Relaxed surfaces of PtCo2Na2Te6 (P-31m)

Miller indices refer to the conventional cell with roughly a = 6.7 Å, c = 7.3 Å. A slab's termination, or an adsorbate's site, needn't be the most stable one. Unless it was free, the lattice is the bulk crystal's, which may come from another functional.

A (0001) slab (4 Co, 4 Na, 2 Pt and 12 Te atoms), relaxed in r2SCAN:
22
Lattice="6.7787 0 0 -3.3894 5.8706 0 0 0 29.5186" pbc="T T F"
Na 3.389 1.957 7.789
Te 1.123 2.029 9.755
Te -2.193 3.883 9.755
Te 1.07 5.829 9.755
Pt 0 0 11.1
Co 3.389 1.957 11.065
Co 0 3.914 11.095
Te 2.341 0.013 12.415
Te 5.597 2.021 12.415
Te 2.23 3.837 12.415
Na 0 3.914 14.745
Na 3.389 1.957 14.773
Te 1.16 2.034 17.104
Te -2.208 3.849 17.104
Te 1.048 5.858 17.104
Pt 0 0 18.418
Co 3.389 1.957 18.424
Co 0 3.914 18.454
Te 2.319 0.042 19.764
Te 5.583 1.987 19.764
Te 2.266 3.841 19.764
Na 0 3.914 21.73

A (0001) slab (4 Co, 4 Na, 2 Pt and 12 Te atoms), relaxed in r2SCAN with the first 8 atoms held:
22
Lattice="6.7787 0 0 -3.3894 5.8706 0 0 0 27.1759" pbc="T T F"
Pt 0 0 11.085
Co 3.389 1.957 11.085
Co 0 3.914 11.085
Te 2.333 0 12.417
Te -1.166 2.02 12.417
Te 2.223 3.85 12.417
Na 3.389 1.957 14.759
Na 0 3.914 14.759
Na 3.389 1.957 7.697
Na 0 3.914 7.697
Te 4.449 0 9.759
Te 1.165 2.018 9.759
Te -2.224 3.853 9.759
Te 4.433 0 17.047
Te 1.173 2.032 17.047
Te -2.216 3.839 17.047
Pt 0 0 18.357
Co 3.389 1.957 18.374
Co 0 3.914 18.374
Te 2.341 0 19.726
Te -1.17 2.027 19.726
Te 2.219 3.843 19.726

A (2-1-12) slab (10 Co, 10 Na, 5 Pt and 30 Te atoms), relaxed in r2SCAN:
55
Lattice="9.9982 0 0 0 11.7411 0 0 0 25.0383" pbc="T T F"
Te 1.508 0 7.461
Te 1.415 3.85 7.492
Te 1.415 7.891 7.492
Te 4.777 0 7.587
Te 4.856 3.826 7.571
Na 8.052 3.795 7.578
Te 4.856 7.915 7.571
Na 8.052 7.947 7.578
Pt 3.163 5.871 7.693
Co 3.132 1.939 7.769
Co 3.132 9.802 7.769
Na 5.753 1.92 9.912
Te 9.106 5.871 9.879
Na 5.753 9.821 9.912
Te 9.039 2.027 9.989
Te 9.039 9.714 9.989
Pt 0.812 0 10.083
Co 0.824 3.923 10.07
Co 0.824 7.818 10.07
Te 2.534 2.029 10.152
Te 2.451 5.871 10.223
Te 2.534 9.713 10.152
Te 6.819 0 12.344
Te 6.735 3.853 12.446
Te 6.735 7.889 12.446
Co 8.506 1.961 12.519
Na 3.507 3.927 12.519
Pt 8.506 5.871 12.519
Na 3.507 7.814 12.519
Co 8.506 9.78 12.519
Te 0.28 3.853 12.592
Te 0.28 7.889 12.592
Te 0.196 0 12.694
Te 4.563 5.871 14.816
Te 4.48 2.029 14.887
Te 4.48 9.713 14.887
Pt 6.203 0 14.956
Te 7.974 2.027 15.05
Co 6.191 3.923 14.968
Co 6.191 7.818 14.968
Te 7.974 9.714 15.05
Na 1.262 1.92 15.126
Na 1.262 9.821 15.126
Te 7.907 5.871 15.159
Co 3.883 1.939 17.269
Pt 3.852 5.871 17.346
Co 3.883 9.802 17.269
Te 2.238 0 17.451
Te 2.158 3.826 17.467
Te 5.599 3.85 17.547
Na 8.96 3.795 17.46
Te 2.158 7.915 17.467
Te 5.599 7.891 17.547
Na 8.96 7.947 17.46
Te 5.507 0 17.578
